Relaxed surfaces of CdS2 (Pnnm)

Miller indices refer to the conventional cell with roughly a = 5.0 Å, b = 6.4 Å, c = 3.9 Å. A slab's termination, or an adsorbate's site, needn't be the most stable one. Unless it was free, the lattice is the bulk crystal's, which may come from another functional.

A (101) slab (10 Cd and 20 S atoms), relaxed in r2SCAN+rVV10:
30
Lattice="6.314 0 0 0 6.4717 0 0 0 28.0537" pbc="T T F"
S 3.768 3.163 7.063
S 5.703 6.399 7.063
Cd 6.196 2.399 7.86
Cd 3.275 5.635 7.86
S 2.54 1.846 8.143
S 0.617 5.082 8.143
S 5.678 2.489 10.411
S 3.793 5.725 10.411
Cd 3.106 1.83 10.804
Cd 0.051 5.066 10.804
S 0.605 1.149 11.405
S 2.552 4.385 11.405
S 3.753 1.739 13.48
S 5.718 4.975 13.48
Cd 0 1.082 14.027
Cd 3.157 4.318 14.027
S 2.561 0.425 14.574
S 0.596 3.661 14.574
S 5.709 1.015 16.649
S 3.762 4.25 16.649
Cd 3.208 0.333 17.25
Cd 6.263 3.569 17.25
S 2.521 2.91 17.642
S 0.636 6.146 17.642
S 3.774 0.317 19.911
S 5.697 3.553 19.911
Cd 3.039 3.001 20.194
Cd 0.118 6.236 20.194
S 0.611 2.236 20.99
S 2.546 5.472 20.99

A (010) slab (6 Cd and 12 S atoms), relaxed in r2SCAN+rVV10:
18
Lattice="4.0367 0 0 0 5.0585 0 0 0 31.3818" pbc="T T F"
S 2.018 1.531 7.091
Cd 0 0.06 7.947
S 2.018 3.274 8.26
S 0 0.871 10.407
Cd 2.018 2.591 10.881
S 0 4.214 11.579
S 2.018 1.72 13.481
Cd 0 0.045 14.133
S 2.018 3.399 14.711
S 0 0.87 16.671
Cd 2.018 2.574 17.248
S 0 4.249 17.901
S 2.018 1.684 19.802
Cd 0 0.061 20.501
S 2.018 3.4 20.974
S 0 0.745 23.122
Cd 2.018 2.589 23.434
S 0 4.061 24.291

A (111) slab (20 Cd and 40 S atoms), relaxed in r2SCAN+rVV10:
60
Lattice="6.4717 0 0 -1.436 14.1168 0 0 0 28.492" pbc="T T F"
S 4.451 8.58 7.498
S 3.512 0.436 7.849
Cd 5.917 0.348 8.018
S 1.969 10.721 8.196
S 5.813 3.836 8.29
S 2.803 8.843 8.664
Cd -0.379 9.984 8.664
S 0.708 2.317 8.762
Cd 3.455 2.811 8.83
S 2.612 5.317 9.224
S 5.033 12.33 9.297
Cd 2.299 12.83 9.847
Cd 0.109 5.525 10.105
S 3.903 5.94 10.744
S -0.156 13.034 10.786
S -0.65 9.257 11.184
Cd 0.699 1.461 11.418
S 3.284 2.182 11.373
Cd 3.277 8.47 11.358
S 0.661 7.68 11.55
S 4.613 0.603 11.628
S 2.569 10.994 11.999
S 0.045 3.914 12.184
Cd 0.012 11.306 12.834
Cd 3.951 4.296 12.877
S 3.868 11.577 13.529
S 1.382 4.56 13.637
S 3.291 7.827 14.002
S 0.766 0.777 14.055
Cd 4.672 0.003 14.246
Cd 0.718 7.062 14.246
S 0.67 13.347 14.437
S 4.617 6.297 14.49
S 0.054 9.564 14.855
S 4.04 2.547 14.963
Cd 3.957 9.827 15.615
Cd 1.424 2.817 15.658
S 1.391 10.209 16.308
S 5.338 3.129 16.493
S 0.775 6.443 16.942
S 3.295 13.521 16.864
Cd 4.631 5.653 17.134
S 4.623 11.941 17.119
Cd 0.738 12.663 17.074
S 2.086 4.866 17.308
S 1.592 1.09 17.706
S 4.005 8.183 17.748
Cd 1.327 8.599 18.387
Cd 5.609 1.293 18.645
S 2.875 1.794 19.195
S 5.296 8.807 19.268
Cd 4.453 11.313 19.662
S 0.728 11.806 19.73
Cd 1.815 4.139 19.828
S 5.104 5.28 19.828
S 2.094 10.288 20.202
S 5.938 3.403 20.296
Cd 1.991 13.776 20.474
S 4.396 13.687 20.643
S 3.457 5.543 20.994

A (001) slab (16 Cd and 32 S atoms), relaxed in r2SCAN+rVV10:
48
Lattice="6.314 0 0 0 10.1169 0 0 0 30.5267" pbc="T T F"
S 2.487 4.246 7.181
S 3.827 5.871 7.181
Cd 0 5.058 7.779
S 0.54 1.688 8.983
S 5.774 8.429 8.983
Cd 2.922 2.763 9.283
Cd 3.392 7.354 9.283
S 5.614 3.29 9.491
S 0.7 6.827 9.491
Cd 0 0 10.935
S 3.744 0.862 11.066
S 2.57 9.255 11.066
S 2.524 4.236 11.396
S 3.79 5.881 11.396
Cd 0 5.058 11.498
S 0.611 1.67 13.075
S 5.703 8.447 13.075
Cd 3.19 2.407 13.243
Cd 3.124 7.709 13.243
S 5.71 3.326 13.425
S 0.604 6.79 13.425
Cd 0 0 15.055
S 2.54 4.221 15.249
S 3.774 5.896 15.249
S 3.774 0.838 15.277
S 2.54 9.279 15.277
Cd 0 5.058 15.472
S 0.604 1.732 17.102
S 5.71 8.385 17.102
Cd 3.124 2.651 17.283
Cd 3.19 7.466 17.283
S 5.703 3.389 17.452
S 0.611 6.728 17.452
Cd 0 0 19.029
S 3.79 0.823 19.131
S 2.524 9.294 19.131
S 2.57 4.196 19.461
S 3.744 5.921 19.461
Cd 0 5.058 19.592
S 0.7 1.769 21.036
S 5.614 8.348 21.036
Cd 3.392 2.295 21.244
Cd 2.922 7.822 21.244
S 5.774 3.37 21.544
S 0.54 6.747 21.544
Cd 0 0 22.747
S 3.827 0.813 23.346
S 2.487 9.304 23.346
